Relaxed structures from a DFT study of these cases:
- a single Mo adatom on Ir(111)
- a 2-atom Mo cluster on Ir(111)
- a 3-atom Mo cluster on Ir(111)
- a 4-atom Mo cluster on Ir(111)
- a 5-atom Mo cluster on Ir(111)
- a 6-atom Mo cluster on Ir(111)

They can include metastable forms and reference structures, such as a clean host or a free molecule. Learned potentials proposed many of the starting structures, and made any amorphous part.

A slab (Ir64Mo6, net moment 0.5 μB), relaxed in r2SCAN+rVV10 with the first 32 atoms held:
70
Lattice="10.8442 0 0 5.4221 9.3913 0 0 0 25.1" pbc="T T F"
Ir 1.356 0.783 2
Ir 4.067 0.783 2
Ir 6.778 0.783 2
Ir 9.489 0.783 2
Ir 2.711 3.13 2
Ir 5.422 3.13 2
Ir 8.133 3.13 2
Ir 10.844 3.13 2
Ir 4.067 5.478 2
Ir 6.778 5.478 2
Ir 9.489 5.478 2
Ir 12.2 5.478 2
Ir 5.422 7.826 2
Ir 8.133 7.826 2
Ir 10.844 7.826 2
Ir 13.555 7.826 2
Ir 2.711 1.565 4.214
Ir 5.422 1.565 4.214
Ir 8.133 1.565 4.214
Ir 10.844 1.565 4.214
Ir 4.067 3.913 4.214
Ir 6.778 3.913 4.214
Ir 9.489 3.913 4.214
Ir 12.2 3.913 4.214
Ir 5.422 6.261 4.214
Ir 8.133 6.261 4.214
Ir 10.844 6.261 4.214
Ir 13.555 6.261 4.214
Ir 6.778 8.609 4.214
Ir 9.489 8.609 4.214
Ir 12.2 8.609 4.214
Ir 14.911 8.609 4.214
Ir 0.007 0.009 6.406
Ir 2.707 0.004 6.39
Ir 5.429 0.009 6.395
Ir 8.138 0.006 6.399
Ir 4.081 2.345 6.376
Ir 6.779 2.356 6.394
Ir 9.492 2.361 6.415
Ir 12.195 2.354 6.39
Ir 2.712 4.696 6.387
Ir 5.43 4.695 6.384
Ir 8.133 4.694 6.389
Ir 10.846 4.689 6.398
Ir 4.069 7.038 6.404
Ir 6.778 7.03 6.404
Ir 9.484 7.043 6.392
Ir 12.204 7.038 6.394
Ir 2.715 3.127 8.547
Ir 4.071 0.692 8.63
Ir 6.785 0.745 8.636
Ir 9.492 0.759 8.586
Ir 5.409 3.119 8.633
Ir 9.522 5.51 8.621
Ir 5.424 7.841 8.577
Ir 8.138 7.829 8.572
Ir 10.851 7.816 8.569
Ir 13.553 7.844 8.574
Ir 1.355 0.737 8.653
Ir 8.166 3.087 8.655
Ir 10.823 3.158 8.665
Ir 4.05 5.53 8.663
Ir 6.763 5.525 8.69
Ir 12.174 5.509 8.655
Mo 3.919 2.199 10.628
Mo 8.069 4.572 10.634
Mo 1.424 2.438 10.656
Mo 6.758 2.543 10.749
Mo 2.635 4.525 10.69
Mo 5.426 4.615 10.717

A slab (Ir64Mo6), relaxed in r2SCAN+rVV10 with the first 32 atoms held:
70
Lattice="10.8442 0 0 5.4221 9.3913 0 0 0 25.1" pbc="T T F"
Ir 1.356 0.783 2
Ir 4.067 0.783 2
Ir 6.778 0.783 2
Ir 9.489 0.783 2
Ir 2.711 3.13 2
Ir 5.422 3.13 2
Ir 8.133 3.13 2
Ir 10.844 3.13 2
Ir 4.067 5.478 2
Ir 6.778 5.478 2
Ir 9.489 5.478 2
Ir 12.2 5.478 2
Ir 5.422 7.826 2
Ir 8.133 7.826 2
Ir 10.844 7.826 2
Ir 13.555 7.826 2
Ir 2.711 1.565 4.214
Ir 5.422 1.565 4.214
Ir 8.133 1.565 4.214
Ir 10.844 1.565 4.214
Ir 4.067 3.913 4.214
Ir 6.778 3.913 4.214
Ir 9.489 3.913 4.214
Ir 12.2 3.913 4.214
Ir 5.422 6.261 4.214
Ir 8.133 6.261 4.214
Ir 10.844 6.261 4.214
Ir 13.555 6.261 4.214
Ir 6.778 8.609 4.214
Ir 9.489 8.609 4.214
Ir 12.2 8.609 4.214
Ir 14.911 8.609 4.214
Ir 2.705 0.002 6.401
Ir 5.415 0.004 6.398
Ir 1.367 2.343 6.399
Ir 4.063 2.348 6.38
Ir 6.765 2.347 6.399
Ir 9.485 2.348 6.399
Ir 2.722 4.699 6.401
Ir 5.418 4.697 6.401
Ir 8.126 4.704 6.399
Ir 10.847 4.701 6.392
Ir 4.068 7.033 6.399
Ir 6.775 7.045 6.38
Ir 9.48 7.045 6.398
Ir 12.204 7.041 6.393
Ir 5.43 9.382 6.4
Ir 13.55 9.385 6.392
Ir 1.342 0.789 8.578
Ir 6.791 0.763 8.57
Ir 9.48 0.796 8.571
Ir 2.658 3.104 8.611
Ir 5.465 3.07 8.641
Ir 8.137 3.127 8.569
Ir 10.83 3.132 8.571
Ir 6.85 5.47 8.639
Ir 9.512 5.475 8.57
Ir 12.144 5.503 8.628
Ir 10.831 7.833 8.572
Ir 5.416 7.886 8.616
Ir 13.506 7.861 8.631
Ir 4.057 0.744 8.673
Ir 4.064 5.479 8.681
Ir 8.161 7.853 8.671
Mo 4.015 2.522 10.636
Mo 6.612 6.999 10.634
Mo 2.708 4.641 10.72
Mo 5.521 4.644 10.719
Mo 4.114 7.066 10.719
Mo 4.21 5.377 12.526

A slab (Ir64Mo6), relaxed in RPBE with the first 32 atoms held:
70
Lattice="10.9924 0 0 5.4962 9.5197 0 0 0 25.4431" pbc="T T F"
Ir 1.375 0.794 2.027
Ir 4.122 0.794 2.027
Ir 6.871 0.794 2.027
Ir 9.619 0.794 2.027
Ir 2.748 3.173 2.027
Ir 5.496 3.173 2.027
Ir 8.244 3.173 2.027
Ir 10.992 3.173 2.027
Ir 4.122 5.553 2.027
Ir 6.871 5.553 2.027
Ir 9.619 5.553 2.027
Ir 12.367 5.553 2.027
Ir 5.496 7.933 2.027
Ir 8.244 7.933 2.027
Ir 10.992 7.933 2.027
Ir 13.74 7.933 2.027
Ir 2.748 1.586 4.272
Ir 5.496 1.586 4.272
Ir 8.244 1.586 4.272
Ir 10.992 1.586 4.272
Ir 4.122 3.966 4.272
Ir 6.871 3.966 4.272
Ir 9.619 3.966 4.272
Ir 12.367 3.966 4.272
Ir 5.496 6.347 4.272
Ir 8.244 6.347 4.272
Ir 10.992 6.347 4.272
Ir 13.74 6.347 4.272
Ir 6.871 8.727 4.272
Ir 9.619 8.727 4.272
Ir 12.367 8.727 4.272
Ir 15.115 8.727 4.272
Ir 5.496 0 6.472
Ir 10.993 0.004 6.481
Ir 4.117 2.394 6.48
Ir 6.875 2.394 6.48
Ir 9.625 2.384 6.467
Ir 12.36 2.384 6.467
Ir 5.496 4.76 6.489
Ir 8.248 4.758 6.481
Ir 10.992 4.753 6.467
Ir 13.737 4.758 6.481
Ir 4.122 7.14 6.488
Ir 6.87 7.14 6.489
Ir 9.609 7.129 6.48
Ir 12.376 7.129 6.48
Ir 8.23 9.517 6.48
Ir 13.755 9.517 6.48
Ir 4.141 0.782 8.677
Ir 6.851 0.782 8.677
Ir 5.496 3.164 8.688
Ir 8.252 7.938 8.688
Ir 13.733 7.938 8.688
Ir 10.992 7.955 8.677
Ir 1.429 0.766 8.787
Ir 9.563 0.767 8.788
Ir 2.799 3.139 8.788
Ir 8.193 3.138 8.787
Ir 10.992 3.173 8.755
Ir 4.162 5.577 8.763
Ir 6.83 5.577 8.763
Ir 9.623 5.614 8.788
Ir 12.362 5.614 8.787
Ir 5.496 7.887 8.763
Mo 10.993 0.178 10.767
Mo 8.396 4.672 10.764
Mo 13.587 4.671 10.766
Mo 9.645 2.397 10.869
Mo 12.34 2.394 10.868
Mo 10.994 4.728 10.869

A slab (Ir64Mo6), relaxed in PBEsol with the first 32 atoms held:
70
Lattice="10.834 0 0 5.417 9.3825 0 0 0 25.0764" pbc="T T F"
Ir 1.355 0.782 1.998
Ir 4.063 0.782 1.998
Ir 6.772 0.782 1.998
Ir 9.48 0.782 1.998
Ir 2.708 3.127 1.998
Ir 5.417 3.127 1.998
Ir 8.125 3.127 1.998
Ir 10.834 3.127 1.998
Ir 4.063 5.473 1.998
Ir 6.772 5.473 1.998
Ir 9.48 5.473 1.998
Ir 12.188 5.473 1.998
Ir 5.417 7.819 1.998
Ir 8.125 7.819 1.998
Ir 10.834 7.819 1.998
Ir 13.542 7.819 1.998
Ir 2.708 1.564 4.21
Ir 5.417 1.564 4.21
Ir 8.125 1.564 4.21
Ir 10.834 1.564 4.21
Ir 4.063 3.909 4.21
Ir 6.772 3.909 4.21
Ir 9.48 3.909 4.21
Ir 12.189 3.909 4.21
Ir 5.417 6.255 4.21
Ir 8.125 6.255 4.21
Ir 10.834 6.255 4.21
Ir 13.542 6.255 4.21
Ir 6.772 8.601 4.21
Ir 9.48 8.601 4.21
Ir 12.188 8.601 4.21
Ir 14.897 8.601 4.21
Ir 5.417 0 6.384
Ir 10.834 0.004 6.393
Ir 9.485 2.349 6.377
Ir 12.183 2.348 6.377
Ir 4.061 2.357 6.39
Ir 6.773 2.357 6.39
Ir 5.417 4.692 6.402
Ir 8.129 4.69 6.393
Ir 10.834 4.686 6.377
Ir 13.54 4.689 6.393
Ir 4.063 7.037 6.402
Ir 6.771 7.037 6.402
Ir 9.471 7.029 6.39
Ir 12.197 7.029 6.39
Ir 8.115 9.378 6.39
Ir 13.554 9.378 6.39
Ir 1.407 0.758 8.648
Ir 4.08 0.772 8.558
Ir 6.754 0.772 8.558
Ir 9.427 0.759 8.648
Ir 2.755 3.093 8.648
Ir 5.417 3.119 8.57
Ir 8.079 3.093 8.648
Ir 10.834 3.127 8.623
Ir 4.099 5.495 8.636
Ir 6.735 5.495 8.637
Ir 9.486 5.531 8.648
Ir 12.182 5.531 8.648
Ir 5.417 7.776 8.636
Ir 8.133 7.823 8.57
Ir 10.834 7.839 8.558
Ir 13.535 7.823 8.57
Mo 10.834 0.174 10.608
Mo 8.277 4.604 10.607
Mo 13.392 4.604 10.607
Mo 9.503 2.359 10.715
Mo 12.166 2.357 10.714
Mo 10.836 4.665 10.715

A slab (Ir64Mo6), relaxed in RPBE with the first 32 atoms held:
70
Lattice="10.9924 0 0 5.4962 9.5197 0 0 0 25.4431" pbc="T T F"
Ir 1.375 0.794 2.027
Ir 4.122 0.794 2.027
Ir 6.871 0.794 2.027
Ir 9.619 0.794 2.027
Ir 2.748 3.173 2.027
Ir 5.496 3.173 2.027
Ir 8.244 3.173 2.027
Ir 10.992 3.173 2.027
Ir 4.122 5.553 2.027
Ir 6.871 5.553 2.027
Ir 9.619 5.553 2.027
Ir 12.367 5.553 2.027
Ir 5.496 7.933 2.027
Ir 8.244 7.933 2.027
Ir 10.992 7.933 2.027
Ir 13.74 7.933 2.027
Ir 2.748 1.586 4.272
Ir 5.496 1.586 4.272
Ir 8.244 1.586 4.272
Ir 10.992 1.586 4.272
Ir 4.122 3.966 4.272
Ir 6.871 3.966 4.272
Ir 9.619 3.966 4.272
Ir 12.367 3.966 4.272
Ir 5.496 6.347 4.272
Ir 8.244 6.347 4.272
Ir 10.992 6.347 4.272
Ir 13.74 6.347 4.272
Ir 6.871 8.727 4.272
Ir 9.619 8.727 4.272
Ir 12.367 8.727 4.272
Ir 15.115 8.727 4.272
Ir 2.744 0.003 6.485
Ir 5.491 0.006 6.482
Ir 1.388 2.377 6.483
Ir 4.119 2.381 6.465
Ir 6.857 2.382 6.484
Ir 9.615 2.382 6.482
Ir 2.76 4.763 6.486
Ir 5.491 4.763 6.489
Ir 8.236 4.771 6.484
Ir 10.997 4.766 6.475
Ir 4.126 7.128 6.486
Ir 6.868 7.142 6.465
Ir 9.61 7.143 6.482
Ir 12.371 7.137 6.478
Ir 5.506 9.509 6.484
Ir 13.738 9.513 6.476
Ir 1.361 0.8 8.688
Ir 6.885 0.772 8.681
Ir 9.609 0.806 8.681
Ir 2.687 3.146 8.74
Ir 8.248 3.171 8.68
Ir 10.977 3.175 8.681
Ir 9.644 5.551 8.681
Ir 12.312 5.577 8.745
Ir 10.979 7.941 8.684
Ir 5.49 7.999 8.741
Ir 13.694 7.968 8.746
Ir 4.113 0.757 8.789
Ir 5.544 3.113 8.767
Ir 6.948 5.544 8.766
Ir 4.117 5.555 8.802
Ir 8.273 7.96 8.787
Mo 4.073 2.559 10.774
Mo 6.695 7.093 10.774
Mo 2.761 4.698 10.868
Mo 5.584 4.713 10.866
Mo 4.183 7.157 10.867
Mo 4.266 5.461 12.691

A slab (Ir64Mo6), relaxed in PBEsol with the first 32 atoms held:
70
Lattice="10.834 0 0 5.417 9.3825 0 0 0 25.0764" pbc="T T F"
Ir 1.355 0.782 1.998
Ir 4.063 0.782 1.998
Ir 6.772 0.782 1.998
Ir 9.48 0.782 1.998
Ir 2.708 3.127 1.998
Ir 5.417 3.127 1.998
Ir 8.125 3.127 1.998
Ir 10.834 3.127 1.998
Ir 4.063 5.473 1.998
Ir 6.772 5.473 1.998
Ir 9.48 5.473 1.998
Ir 12.188 5.473 1.998
Ir 5.417 7.819 1.998
Ir 8.125 7.819 1.998
Ir 10.834 7.819 1.998
Ir 13.542 7.819 1.998
Ir 2.708 1.564 4.21
Ir 5.417 1.564 4.21
Ir 8.125 1.564 4.21
Ir 10.834 1.564 4.21
Ir 4.063 3.909 4.21
Ir 6.772 3.909 4.21
Ir 9.48 3.909 4.21
Ir 12.189 3.909 4.21
Ir 5.417 6.255 4.21
Ir 8.125 6.255 4.21
Ir 10.834 6.255 4.21
Ir 13.542 6.255 4.21
Ir 6.772 8.601 4.21
Ir 9.48 8.601 4.21
Ir 12.188 8.601 4.21
Ir 14.897 8.601 4.21
Ir 2.704 0.003 6.399
Ir 5.412 0.006 6.395
Ir 1.364 2.342 6.394
Ir 4.059 2.347 6.376
Ir 6.762 2.346 6.394
Ir 9.477 2.347 6.393
Ir 2.718 4.693 6.395
Ir 5.414 4.694 6.397
Ir 8.122 4.699 6.393
Ir 10.837 4.696 6.388
Ir 4.066 7.028 6.394
Ir 6.769 7.04 6.376
Ir 9.472 7.039 6.395
Ir 12.191 7.035 6.388
Ir 5.425 9.376 6.395
Ir 13.541 9.378 6.388
Ir 1.342 0.789 8.572
Ir 6.785 0.764 8.562
Ir 9.471 0.794 8.563
Ir 2.652 3.102 8.608
Ir 5.461 3.07 8.627
Ir 8.129 3.126 8.561
Ir 10.819 3.13 8.563
Ir 6.844 5.465 8.627
Ir 9.503 5.471 8.562
Ir 12.137 5.498 8.616
Ir 10.821 7.827 8.564
Ir 13.497 7.85 8.617
Ir 5.411 7.88 8.61
Ir 4.056 0.748 8.658
Ir 4.059 5.474 8.666
Ir 8.153 7.844 8.656
Mo 4.017 2.521 10.623
Mo 6.602 6.989 10.622
Mo 2.711 4.635 10.706
Mo 5.515 4.639 10.701
Mo 4.113 7.059 10.705
Mo 4.207 5.378 12.495
